Relaxed surfaces of Ag3Ge2Sn3P6 (I-43m)

Miller indices refer to the conventional cell with roughly a = 10.8 Å. A slab's termination, or an adsorbate's site, needn't be the most stable one. Unless it was free, the lattice is the bulk crystal's, which may come from another functional.

A (100) slab (12 Ag, 8 Ge, 24 P and 12 Sn atoms), relaxed in r2SCAN with the first 20 atoms held:
56
Lattice="10.7759 0 0 0 10.7759 0 0 0 26.5174" pbc="T T F"
P 6.734 1.659 11.911
P 9.117 4.042 11.911
P 1.659 6.734 11.911
P 4.042 9.117 11.911
P 1.346 1.346 12.224
P 9.43 9.43 12.224
Ag 5.388 5.388 12.588
Ge 3.001 3.001 12.952
Ge 7.775 7.775 12.952
Sn 5.388 0 13.259
Sn 0 5.388 13.259
Ge 8.389 2.387 13.566
Ge 2.387 8.389 13.566
Ag 0 0 13.929
P 6.734 4.042 14.294
P 4.042 6.734 14.294
P 3.729 1.346 14.607
P 1.346 3.729 14.607
P 9.43 7.047 14.607
P 7.047 9.43 14.607
Sn 5.388 0 7.595
Sn 0 5.388 7.595
Ge 2.1 2.1 7.895
Ge 8.676 8.676 7.895
Ag 0 0 8.244
P 9.148 1.628 8.865
P 1.628 9.148 8.865
P 4.082 1.605 9.179
P 1.605 4.082 9.179
P 9.17 6.694 9.179
P 6.694 9.17 9.179
Sn 8.089 0.053 10.54
Sn 10.723 2.687 10.54
Sn 0.053 8.089 10.54
Sn 2.687 10.723 10.54
Ag 5.267 3.328 10.72
Ag 3.328 5.267 10.72
Ag 7.448 5.508 10.72
Ag 5.508 7.448 10.72
Ag 8.756 0.049 15.816
Ag 10.727 2.02 15.816
Ag 0.049 8.756 15.816
Ag 2.02 10.727 15.816
Sn 5.359 2.743 15.983
Sn 2.743 5.359 15.983
Sn 8.033 5.417 15.983
Sn 5.417 8.033 15.983
P 7.406 1.779 17.291
P 8.997 3.37 17.291
P 1.779 7.406 17.291
P 3.37 8.997 17.291
P 3.75 3.75 17.654
P 7.026 7.026 17.654
Ag 5.388 5.388 18.26
Ge 7.317 3.459 18.941
Ge 3.459 7.317 18.941

A (211) slab (18 Ag, 12 Ge, 36 P and 18 Sn atoms), relaxed in r2SCAN with the first 31 atoms held:
84
Lattice="9.3322 0 0 0 15.2394 0 0 0 27.3004" pbc="T T F"
Ag 8.164 7.62 11.302
P 8.374 1.904 11.599
P 8.374 13.336 11.599
Sn 1.555 1.905 11.854
Sn 1.555 13.334 11.854
Ag 1.168 6.189 12.128
Ag 1.168 9.05 12.128
Ge 4.843 0 12.452
Sn 4.666 3.81 12.954
Ge 4.134 7.62 12.954
Sn 4.666 11.43 12.954
P 2.153 4.031 13.08
P 2.153 11.208 13.08
P 2.512 0 13.209
Ag 8.164 6.189 13.78
Ag 8.164 9.05 13.78
P 5.625 5.935 13.927
P 5.625 9.305 13.927
Sn 7.777 1.905 14.054
Sn 7.777 13.334 14.054
P 5.264 1.685 14.182
P 5.264 13.554 14.182
Ag 1.168 7.62 14.606
P 8.734 4.031 15.026
P 8.734 11.208 15.026
P 8.736 0 15.407
Ge 1.733 3.376 15.404
Ge 1.733 11.864 15.404
Ag 1.943 0 15.701
P 2.153 5.716 15.998
P 2.153 9.523 15.998
P 5.195 6.524 7.257
P 5.195 8.716 7.257
Sn 7.641 5.803 7.616
Sn 7.641 9.436 7.616
Sn 1.635 3.89 8.006
Sn 1.635 11.35 8.006
Ge 1.844 7.62 8.155
Ge 0.993 0 8.544
Ag 7.506 1.362 8.48
Ag 7.506 13.877 8.48
P 8.404 3.647 8.647
P 8.404 11.592 8.647
P 8.841 7.62 8.855
P 2.327 1.763 9.435
P 2.327 13.476 9.435
Ag 4.807 1.41 9.643
Ag 4.807 13.83 9.643
Sn 4.616 5.792 9.705
Sn 4.616 9.447 9.705
P 2.111 5.815 9.769
P 2.111 9.425 9.769
P 5.607 3.63 10.578
P 5.607 11.61 10.578
Ag 6.928 0 10.791
Ge 7.943 4.259 10.964
Ge 7.943 10.981 10.964
P 5.636 7.62 11.087
Sn 4.65 5.686 16.22
Sn 4.65 9.553 16.22
Ag 3.934 1.903 16.288
Ag 3.934 13.337 16.288
Ge 8.106 7.62 16.87
Sn 7.812 3.8 17.4
P 5.751 7.62 17.394
Sn 7.812 11.44 17.4
P 5.274 3.612 17.543
P 5.274 11.627 17.543
Ge 8.332 0 17.701
Ag 1.605 1.975 17.934
Ag 1.605 13.265 17.934
Ag 3.509 0 18.205
Sn 1.489 5.739 18.554
P 8.311 5.931 18.625
P 8.311 9.309 18.625
Sn 1.489 9.5 18.554
P 8.605 1.895 18.861
P 8.605 13.344 18.861
Ag 4.451 7.62 19.395
Ge 4.447 4.788 19.485
Ge 4.447 10.451 19.485
P 2.454 3.668 19.587
P 2.454 11.571 19.587
P 2.165 7.62 20.071

A (111) slab (24 Ag, 16 Ge, 48 P and 24 Sn atoms), relaxed in r2SCAN with the first 56 atoms held:
112
Lattice="15.2394 0 0 7.6197 13.1977 0 0 0 25.2232" pbc="T T F"
Ge 7.62 4.399 10.311
Ag 13.809 7.973 10.455
Ag 16.67 7.973 10.455
Ag 15.239 10.45 10.455
Sn 5.715 1.1 10.843
Sn 9.525 1.1 10.843
Sn 3.81 4.399 10.843
Sn 11.43 4.399 10.843
Sn 5.715 7.699 10.843
Sn 9.525 7.699 10.843
Ge 15.239 3.898 11.02
Ge 10.995 11.249 11.02
Ge 19.484 11.249 11.02
Ag 1.431 0.826 11.23
Ag 13.809 0.826 11.23
Ag 7.62 11.546 11.23
P 13.554 5.628 11.44
P 16.924 5.628 11.44
P 11.651 8.925 11.44
P 18.828 8.925 11.44
P 13.336 11.843 11.44
P 17.143 11.843 11.44
P 3.588 2.072 11.799
P 11.651 2.072 11.799
P 7.62 2.454 11.802
P 5.935 5.372 11.802
P 9.305 5.372 11.802
P 7.62 9.054 11.799
Ge 15.239 8.798 13.421
Ag 15.239 1.652 13.566
Ag 9.05 12.372 13.566
Ag 21.429 12.372 13.566
Sn 13.334 5.499 13.953
Sn 17.144 5.499 13.953
Sn 11.43 8.798 13.953
Sn 19.049 8.798 13.953
Sn 13.334 12.098 13.953
Sn 17.144 12.098 13.953
Ge 4.244 2.45 14.131
Ge 10.995 2.45 14.131
Ge 7.62 8.297 14.131
Ag 7.62 2.747 14.341
Ag 6.189 5.225 14.341
Ag 9.05 5.225 14.341
P 3.588 0.126 14.551
P 11.651 0.126 14.551
P 1.904 3.045 14.551
P 13.336 3.045 14.551
P 5.935 10.027 14.551
P 9.305 10.027 14.551
P 7.62 0.256 14.91
P 4.031 6.471 14.91
P 11.208 6.471 14.91
P 15.239 6.853 14.912
P 13.554 9.771 14.912
P 16.924 9.771 14.912
Sn 13.48 3.338 7.259
Sn 16.999 3.338 7.259
Sn 9.63 10.005 7.259
Sn 20.848 10.005 7.259
Sn 11.39 13.053 7.259
Sn 19.088 13.053 7.259
Ge 11.862 6.848 8.079
Ge 18.617 6.848 8.079
Ge 15.239 12.699 8.079
Ag 6.141 3.545 8.244
Ag 9.098 3.545 8.244
Ag 7.62 6.107 8.244
P 5.874 1.084 8.31
P 9.365 1.084 8.31
P 3.876 4.545 8.31
P 11.363 4.545 8.31
Ag 15.239 7.076 8.293
P 5.622 7.568 8.31
P 9.618 7.568 8.31
Ag 13.748 9.66 8.293
Ag 16.731 9.66 8.293
Ge 0 0 8.512
P 1.965 1.135 8.717
P 13.274 1.135 8.717
P 15.239 4.593 8.701
P 7.62 10.929 8.717
P 11.597 10.901 8.701
P 18.882 10.901 8.701
Ge 0 0 16.609
Ag 6.098 3.521 16.676
Ag 9.141 3.521 16.676
Ag 7.62 6.156 16.676
Ge 7.62 0.868 17.149
Sn 13.353 3.286 17.139
Sn 17.126 3.286 17.139
Ge 4.561 6.165 17.149
Ge 10.678 6.165 17.149
Sn 9.522 9.921 17.139
Sn 20.957 9.921 17.139
Sn 11.409 13.189 17.139
Sn 19.07 13.189 17.139
Ag 15.239 6.338 17.193
Ag 13.109 10.029 17.193
Ag 17.37 10.029 17.193
P 1.693 0.977 18.083
P 13.547 0.977 18.083
P 7.62 11.243 18.083
P 5.689 1.469 18.15
P 9.551 1.469 18.15
P 4.117 4.192 18.15
P 11.123 4.192 18.15
P 6.048 7.536 18.15
P 9.192 7.536 18.15
P 15.239 4.373 18.461
P 11.407 11.011 18.461
P 19.072 11.011 18.461

A (411) slab (30 Ag, 20 Ge, 60 P and 30 Sn atoms), relaxed in r2SCAN with the first 49 atoms held:
140
Lattice="15.2394 0 0 -7.6197 16.1638 0 0 0 26.944" pbc="T T F"
P 0 13.814 11.306
P 5.935 7.424 11.575
P 9.305 7.424 11.575
P -1.685 7.841 11.722
P 1.685 7.841 11.722
Ge -3.376 11.572 11.937
Ge 3.376 11.572 11.937
Ag 6.189 4.941 12.124
Ag 9.05 4.941 12.124
Sn -1.905 5.388 12.282
Sn 1.905 5.388 12.282
Ag 0 11.45 12.28
P 4.031 1.555 12.355
P 11.208 1.555 12.355
Ge 7.62 14.959 12.483
P 0 1.244 12.577
P 5.716 11.329 12.623
P 9.523 11.329 12.623
Ge 0 15.778 12.773
Sn -3.81 15.266 12.917
Sn 3.81 15.266 12.917
P 4.031 4.732 13.478
P 11.208 4.732 13.478
Ag 7.62 2.918 13.555
Sn 5.715 8.98 13.552
Sn 9.525 8.98 13.552
Ag -1.431 9.427 13.71
Ag 1.431 9.427 13.71
P 0 4.834 13.846
P -1.685 14.608 14.114
P 1.685 14.608 14.114
P -5.935 15.025 14.262
P 5.935 15.025 14.262
Ge 3.376 2.592 14.477
Ge 11.864 2.592 14.477
Ag -1.431 12.125 14.664
Ag 1.431 12.125 14.664
Ag 0 2.47 14.82
Sn -5.715 12.572 14.822
Sn 5.715 12.572 14.822
P -3.588 8.739 14.895
P 3.588 8.739 14.895
Ge 7.62 5.979 15.023
P 7.62 8.428 15.117
P 5.716 2.349 15.163
P 9.523 2.349 15.163
Ge 0 6.798 15.312
Sn 3.81 6.286 15.457
Sn 11.43 6.286 15.457
Sn 5.753 6.439 6.899
Sn 9.484 6.44 6.896
Sn 4.105 1.169 7.322
Sn 11.125 1.167 7.325
P 5.621 3.751 7.433
P 9.619 3.753 7.433
Ge 7.617 0.542 7.531
P -1.112 13.015 7.571
P 1.103 13.019 7.571
P 7.621 2.935 7.817
Ge -0.007 1.902 7.946
Sn -1.794 10.456 8.07
Sn 1.796 10.456 8.072
P 3.604 6.527 8.374
P 11.633 6.521 8.373
Ag 7.62 12.774 8.436
P 7.619 6.42 8.748
P 1.815 0.578 8.774
P 13.415 0.573 8.775
P 5.823 0.608 9.166
P 9.405 0.613 9.173
Ag -0.002 5.184 9.277
Ge 4.556 4.714 9.562
Ge 10.68 4.711 9.562
Ag 6.267 10.648 9.573
Ag 8.976 10.651 9.577
Sn -1.829 14.277 9.644
Sn 1.825 14.28 9.644
P -3.84 10.572 9.775
P 3.844 10.577 9.775
P -0.002 10.164 9.944
Ag -6.123 14.535 9.924
Ag 6.119 14.53 9.921
Ag 7.624 4.16 9.992
Ge 0 7.78 10.006
P 2.109 4.132 10.078
P 13.127 4.132 10.079
Ge 7.618 8.346 10.121
Sn -3.787 8.111 10.303
Sn 3.788 8.116 10.306
P -3.97 13.716 10.911
P 3.964 13.717 10.91
Sn 1.927 1.8 10.981
Sn 13.313 1.801 10.981
Ag 6.225 2.02 11.258
Ag 9.01 2.021 11.263
Ag 7.618 12.518 11.309
Ag 2.014 0.71 15.905
Ag 13.203 0.712 15.926
P 3.591 11.993 15.998
P -3.594 12.079 16.019
Sn 5.696 0.017 16.119
Sn 9.504 0.021 16.111
Ag 0.01 10.059 16.053
P 7.61 12.367 16.499
P 1.674 5.75 16.747
P -1.683 5.857 16.803
P 5.94 5.925 16.808
P 9.3 5.941 16.818
Ge -3.899 9.939 16.917
Ge 4.083 9.873 16.898
Ag 7.768 9.988 16.91
Ag 1.456 3.132 17.146
Ag -1.495 3.185 17.109
Sn 5.66 3.43 17.455
Sn 9.579 3.437 17.452
P 3.911 15.727 17.6
P -3.983 15.789 17.612
Ag -0.001 0.487 17.725
Ge -0.27 12.29 17.725
P 7.603 0.105 17.837
Ag 5.791 8.139 17.829
P 1.941 9.828 17.85
Ag 9.729 8.118 17.884
P -1.789 10.021 17.984
Sn 3.713 13.213 18.259
Sn -3.892 13.287 18.288
Ge 7.541 14.034 18.365
Sn 1.089 7.529 18.523
P 11.711 2.843 18.571
P 3.522 2.884 18.59
P 7.62 2.171 18.667
Ag 5.741 10.782 18.675
Ag 9.648 10.753 18.775
Sn -1.89 7.401 18.947
P 1.673 11.577 19.129
Ge 10.602 0.948 19.326
Ge 4.603 0.976 19.345
P -1.974 11.749 19.356
P -5.994 12.977 19.668
P 5.815 12.98 19.672

A (310) slab (24 Ag, 16 Ge, 48 P and 24 Sn atoms), relaxed in r2SCAN with the first 46 atoms held:
112
Lattice="10.7759 0 0 -5.3879 17.0382 0 0 0 28.0331" pbc="T T F"
Sn 0 0.852 11.461
P 1.659 5.11 11.461
Sn 5.388 9.371 11.461
Ag 5.388 1.488 11.673
P -4.042 13.533 11.757
Ge -2.387 11.732 11.924
P -1.346 7.767 12.017
P 4.042 7.371 12.215
Ag 3.365 3.408 12.313
Ag 7.411 3.408 12.313
P -1.346 16.483 12.41
P 4.042 16.087 12.608
Ge 3.001 12.121 12.701
P 1.346 10.321 12.868
Ag 5.388 5.327 12.953
P 1.659 1.705 13.164
Sn 0 5.963 13.165
Sn 0 14.482 13.165
P 6.734 10.519 13.264
Ge 7.775 0.388 13.822
Ag 5.388 14.27 13.801
P 9.117 4.259 14.015
Sn -2.694 8.519 14.017
Sn 2.694 8.519 14.017
P -1.659 12.779 14.018
Ag 5.388 2.768 14.232
Ge -3.001 16.65 14.211
P 6.734 6.52 14.769
Sn 0 2.556 14.868
Sn 0 11.075 14.868
P 1.659 15.333 14.869
Ag 5.388 11.711 15.081
P 1.346 6.718 15.165
Ge 3.001 4.917 15.332
P 4.042 0.952 15.425
P 9.43 0.556 15.623
Ag -3.365 13.631 15.72
Ag 3.365 13.631 15.72
P 4.042 9.667 15.818
P -1.346 9.271 16.016
Ge 8.389 5.306 16.109
P 6.734 3.505 16.276
Ag 5.388 15.55 16.36
Sn 5.388 7.667 16.572
P 1.659 11.928 16.572
Sn 0 16.186 16.572
Sn 7.731 4.828 6.877
P 4.863 1.683 7.334
Ge 1.741 13.578 7.696
Sn 0.18 16.11 7.88
P -3.157 12.653 7.953
P 2.394 4.026 8.114
Sn 5.726 6.54 8.188
Ag 4.805 16.675 8.243
P 6.441 2.895 8.331
P 3.792 14.44 8.559
Ge 8.245 1.351 8.695
P -1.497 6.049 8.761
P -1.556 13.977 8.761
Ag -0.416 8.323 8.939
Ag -2.367 10.512 9.068
P 3.652 5.524 9.206
P 1.496 0.253 9.432
Ge 3.447 2.083 9.355
Ag 0.12 12.189 9.376
Sn 0.179 4.294 9.569
P 6.892 8.408 9.605
Ag 1.805 9.857 9.639
Sn 5.586 12.808 9.579
P 6.628 0.116 9.994
Ag 5.463 4.08 10.415
Ge 2.384 7.176 10.432
P 3.835 11.107 10.522
P 9.208 2.622 10.551
Sn -2.692 15.348 10.59
Ge 7.833 6.378 10.709
Sn 2.683 15.275 10.673
Ag -0.509 10.014 11.123
P 1.353 13.291 11.403
P 1.355 3.739 16.622
Ag -0.44 7.098 16.999
Sn 8.082 1.703 17.415
Sn 2.687 1.766 17.355
Ge -2.961 10.561 17.442
P -1.744 14.54 17.42
P 3.875 5.908 17.509
Ge 2.469 9.905 17.619
Ag 5.492 12.789 17.673
P -4.223 17.001 18.08
Sn -0.137 12.751 18.328
P 6.949 8.48 18.417
Sn 5.613 4.221 18.458
Ag 1.942 7.139 18.479
Ag 0.16 4.892 18.63
P 1.408 16.884 18.612
Ge 2.891 14.851 18.655
Ag 8.346 6.415 18.861
Ag 0.156 9.158 18.889
P 4.04 11.091 18.987
P 9.211 3.136 19.201
P -1.499 10.918 19.307
Ge -2.638 15.73 19.38
P 3.808 2.622 19.463
P 6.251 14.219 19.719
Sn 4.762 8.739 19.814
Ag 4.703 0.34 19.851
Sn 0.092 1.134 20.14
P 7.607 4.337 20.118
P 1.344 13.747 20.114
P 4.699 15.48 20.243
Ge 1.822 3.6 20.311
Sn 2.001 11.292 20.634

A (110) slab (24 Ag, 16 Ge, 48 P and 24 Sn atoms), relaxed in r2SCAN with the first 46 atoms held:
112
Lattice="10.7759 0 0 0 15.2394 0 0 0 29.6408" pbc="T T F"
Ge 3.001 0 12.48
Ge 8.389 7.62 12.48
P 6.734 1.685 12.693
P 1.346 5.935 12.693
P 1.346 9.305 12.693
P 6.734 13.554 12.693
Sn 2.694 3.81 12.915
Sn 8.082 3.81 12.915
Sn 2.694 11.43 12.915
Sn 8.082 11.43 12.915
P 1.346 1.685 13.136
P 6.734 5.935 13.136
P 6.734 9.305 13.136
P 1.346 13.554 13.136
Ge 8.389 0 13.349
Ge 3.001 7.62 13.349
P 3.729 0 14.821
Sn 5.388 1.905 14.82
Sn 0 5.715 14.82
P 9.117 7.62 14.821
Sn 0 9.525 14.82
Sn 5.388 13.334 14.82
P 9.43 3.588 15.04
P 4.042 4.031 15.04
P 4.042 11.208 15.04
P 9.43 11.651 15.04
Ag 0 1.431 15.294
Ag 5.388 6.189 15.294
Ag 5.388 9.05 15.294
Ag 0 13.809 15.294
Ag 2.023 0 16.725
Ag 8.753 0 16.725
P 7.047 1.904 16.725
Ge 2.387 3.376 16.725
Ge 7.775 4.244 16.725
P 1.659 5.716 16.725
Ag 3.365 7.62 16.725
Ag 7.411 7.62 16.725
P 1.659 9.523 16.725
Ge 7.775 10.995 16.725
Ge 2.387 11.864 16.725
P 7.047 13.336 16.725
Ag 0 1.431 18.155
Ag 5.388 6.189 18.155
Ag 5.388 9.05 18.155
Ag 0 13.809 18.155
P 9.414 0 6.453
P 9.506 4.12 7.096
P 9.506 11.119 7.096
Sn 10.63 1.963 7.328
Sn 10.63 13.276 7.328
P 4.778 3.706 7.711
P 4.778 11.534 7.711
Ag 5.872 1.469 8.354
Ag 0.487 5.329 8.387
Ag 0.487 9.911 8.387
Ag 5.872 13.77 8.354
P 6.273 5.068 8.465
P 6.273 10.172 8.465
Ag 9.775 7.62 8.567
Ag 8.267 0 8.704
Ge 7.959 3.263 8.723
Ge 7.959 11.976 8.723
Ag 3.506 0 8.949
P 1.821 1.886 8.936
Ge 2.728 4.16 8.905
Ge 2.728 11.079 8.905
P 1.821 13.354 8.936
Ag 1.727 7.62 9.603
P 9.318 3.971 10.69
P 9.318 11.269 10.69
P 3.984 3.619 10.84
P 3.984 11.62 10.84
Sn 0.108 1.955 10.923
Sn 5.458 5.667 10.889
Ag 10.324 6.23 10.942
Ag 10.324 9.01 10.942
Sn 5.458 9.572 10.889
Sn 0.108 13.284 10.923
P 9.265 0 10.978
Ag 4.958 1.361 10.978
P 3.814 7.62 10.998
Ag 4.958 13.879 10.978
P 9.394 3.562 18.358
P 3.967 4.084 18.405
P 3.967 11.155 18.405
P 9.394 11.677 18.358
P 3.901 0 18.46
Sn 10.69 5.703 18.585
P 9.024 7.62 18.633
Sn 10.69 9.536 18.585
Sn 5.436 2.031 18.695
Sn 5.436 13.208 18.695
Ge 8.139 0 19.842
Ge 2.152 0 19.996
P 6.608 5.801 20.36
P 6.608 9.438 20.36
P 1.123 1.916 20.588
Sn 8.208 3.827 20.619
Sn 8.208 11.413 20.619
P 1.123 13.324 20.588
Sn 2.806 3.884 20.696
Sn 2.806 11.355 20.696
P 6.747 1.685 20.82
P 6.747 13.554 20.82
P 0.866 5.622 20.906
P 0.866 9.617 20.906
Ge 1.983 7.62 20.964
Ge 8.154 7.62 20.975
P 3.94 7.62 21.902
Sn 4.989 5.268 22.367
Sn 4.989 9.972 22.367

A (321) slab (24 Ag, 16 Ge, 48 P and 24 Sn atoms), relaxed in r2SCAN with the first 42 atoms held:
112
Lattice="9.3322 0 0 -3.1107 23.2786 0 0 0 26.5766" pbc="T T F"
Sn 1.555 12.055 11.292
Sn -1.555 17.875 11.292
P -0.958 12.247 11.46
P 5.264 18.068 11.458
Ag 4.279 23.177 11.472
P 5.264 4.206 11.763
P 2.512 9.783 11.845
Sn 7.777 4.157 12.012
Sn 1.555 15.796 12.012
Ge -2.087 21.616 12.012
P -0.958 15.556 12.097
Ge 4.843 10.356 12.341
P 5.264 7.945 12.482
P -0.596 19.777 12.649
Ag 1.943 20.055 12.553
Sn 1.555 2.078 12.732
Sn 7.777 7.898 12.732
P 8.374 1.837 12.815
Ge 1.733 5.914 12.96
P 2.514 13.67 12.982
Ag 1.943 22.865 13.094
Ag 5.053 13.614 13.27
P -0.596 23.087 13.286
P 2.512 17.7 13.369
Ge 4.843 16.985 13.617
Ag 4.279 21.304 13.635
P -0.599 5.771 13.703
Ag 7.39 12.053 13.811
Sn 4.666 3.741 14.172
Sn 1.555 9.561 14.172
P 2.153 3.933 14.34
P -0.958 9.754 14.338
Ag -1.943 14.863 14.352
P 5.264 19.171 14.643
P 5.623 1.47 14.725
Sn 4.666 7.482 14.892
Ge 1.023 13.302 14.892
Sn -1.555 19.122 14.892
P 2.153 7.242 14.977
Ge 7.954 2.042 15.221
Ag 5.053 11.741 15.433
P 5.264 22.91 15.362
Ge 4.948 22.681 7.256
Sn 7.604 2.974 7.887
P 5.033 20.536 8.338
P 5.204 1.917 8.57
Sn 1.794 0.919 8.65
P 6.332 0.052 8.812
Ge 7.43 6.826 8.795
P 2.024 12.345 8.805
Ag 1.039 14.578 8.912
P -0.636 18.231 8.944
Sn -1.945 20.382 8.879
P 8.412 0.872 9.253
Ag 5.375 5.159 9.268
Ag 4.966 7.888 9.325
Sn -1.422 10.663 9.401
Sn 4.834 16.557 9.366
Sn 4.381 12.494 9.498
P 8.409 4.799 9.612
P 2.186 16.611 9.674
Ge 1.5 18.9 9.828
P 5.375 10.249 9.962
P -0.58 22.122 10.04
Ge -1.347 14.21 10.13
Ag 1.502 4.949 10.251
P -0.805 8.273 10.349
Ag 1.97 21.717 10.329
P 2.461 2.686 10.489
P 5.587 14.306 10.672
Ag 1.558 7.759 10.767
Ge 4.715 1.968 10.943
Ag 4.508 20.401 10.892
Ag 3.81 6.232 11.305
P -0.794 16.794 15.504
P 2.455 11.468 15.574
Sn -1.555 22.91 15.594
Sn 1.745 17.005 15.707
Ag 8.059 4.673 15.812
P 5.616 5.352 15.889
Ge 1.907 20.837 15.864
Ag 5.016 14.631 15.983
P 2.482 14.658 16.265
P 5.502 9.43 16.353
Ag 7.453 12.912 16.432
P -0.444 20.773 16.433
Ge 7.897 9.06 16.589
Ag 2.137 3.978 16.848
Sn 4.763 18.654 17.128
Sn 4.75 1.248 17.151
P 2.197 1.481 17.232
Ag 0.864 7.678 17.158
Ge -1.883 15.856 17.326
P 2.224 18.869 17.301
Ag 7.886 2.738 17.821
Ag 7.437 6.823 17.751
Ge 4.344 4.838 17.88
P -1.164 10.985 17.86
Sn 1.375 11.248 17.902
P 5.331 16.283 17.92
P 2.136 22.173 17.88
Sn 4.649 22.334 17.875
Sn 4.217 8.364 18.307
P -0.999 14.072 18.454
Ag -1.656 20.772 18.503
P 5.582 3.032 18.716
Sn 1.582 14.135 18.692
Ge 1.369 0.09 19.017
P 1.974 9.008 18.984
P 5.4 20.212 18.994
P 5.45 6.444 19.228
P 8.607 0.932 19.333

A (100) slab (24 Ag, 16 Ge, 48 P and 24 Sn atoms), relaxed in r2SCAN with the first 40 atoms held:
112
Lattice="10.7759 0 0 0 21.5518 0 0 0 25.1759" pbc="T T F"
P 1.346 1.346 10.929
P 9.43 9.43 10.929
P 1.346 12.122 10.929
P 9.43 20.206 10.929
P 6.734 1.659 11.242
P 9.117 4.042 11.242
P 1.659 6.734 11.242
P 4.042 9.117 11.242
P 6.734 12.435 11.242
P 9.117 14.818 11.242
P 1.659 17.51 11.242
P 4.042 19.893 11.242
Sn 2.694 0 12.588
Sn 8.082 0 12.588
Sn 0 2.694 12.588
Ag 5.388 3.365 12.588
Ag 3.365 5.388 12.588
Ag 7.411 5.388 12.588
Ag 5.388 7.411 12.588
Sn 0 8.082 12.588
Sn 2.694 10.776 12.588
Sn 8.082 10.776 12.588
Sn 0 13.47 12.588
Ag 5.388 14.141 12.588
Ag 3.365 16.164 12.588
Ag 7.411 16.164 12.588
Ag 5.388 18.187 12.588
Sn 0 18.858 12.588
P 4.042 1.659 13.934
P 1.659 4.042 13.934
P 9.117 6.734 13.934
P 6.734 9.117 13.934
P 4.042 12.435 13.934
P 1.659 14.818 13.934
P 9.117 17.51 13.934
P 6.734 19.893 13.934
P 9.43 1.346 14.247
P 1.346 9.43 14.247
P 9.43 12.122 14.247
P 1.346 20.206 14.247
Sn 5.305 8.123 6.843
Sn 6.397 13.511 7.245
Sn 2.004 6.125 7.288
Ag 0.03 8.446 7.608
Ag 2.161 11.286 7.617
Sn 6.837 5.657 7.651
Ag 8.891 10.838 8.069
Ag 10.695 12.861 8.291
P 1.507 14.763 8.35
P 1.401 3.914 8.436
P 4.141 12.571 8.421
P 4.552 2.277 8.496
P 9.091 6.785 8.479
P 6.92 9.409 8.471
P 8.543 16.982 8.579
P 6.121 19.406 8.626
P 4.008 6.847 8.726
P 4.502 18.016 8.825
P 7.064 15.338 8.993
P 6.275 3.6 9.081
Ag 0.464 10.325 9.466
Ge 8.344 2.352 9.59
Ge 8.322 13.28 9.622
Ge 2.504 19.145 9.631
Ge 2.39 8.389 9.669
Ag 0.639 20.912 9.656
Sn 5.328 0.08 9.813
Sn 5.346 10.834 9.828
Sn 10.752 16.124 9.769
Sn 10.712 5.387 9.864
Ge 2.954 13.961 10.074
Ge 2.971 3.223 10.167
Ge 7.697 7.849 10.17
Ge 7.62 18.429 10.359
Ag 5.326 5.477 10.516
Ag 5.237 16.151 10.508
Ag 5.45 5.477 14.66
Ag 5.539 16.151 14.668
Ge 3.156 18.429 14.817
Ge 7.805 3.223 15.009
Ge 3.079 7.849 15.006
Ge 7.822 13.961 15.102
Sn 0.064 5.387 15.312
Sn 5.43 10.834 15.347
Sn 5.447 0.08 15.363
Sn 0.023 16.124 15.407
Ge 8.386 8.389 15.507
Ge 8.272 19.145 15.545
Ag 10.137 20.912 15.52
Ge 2.432 2.352 15.586
Ge 2.454 13.28 15.554
Ag 10.312 10.325 15.71
P 4.501 3.6 16.095
P 3.712 15.338 16.182
P 6.274 18.016 16.351
P 6.768 6.847 16.45
P 4.655 19.406 16.549
P 2.233 16.982 16.597
P 6.224 2.277 16.68
P 9.375 3.914 16.74
P 1.685 6.785 16.696
P 3.856 9.409 16.705
P 6.635 12.571 16.755
P 9.269 14.763 16.826
Ag 0.08 12.861 16.884
Ag 1.885 10.838 17.107
Sn 3.939 5.657 17.525
Ag 10.746 8.446 17.568
Ag 8.615 11.286 17.559
Sn 8.772 6.125 17.888
Sn 4.379 13.511 17.931
Sn 5.47 8.123 18.333
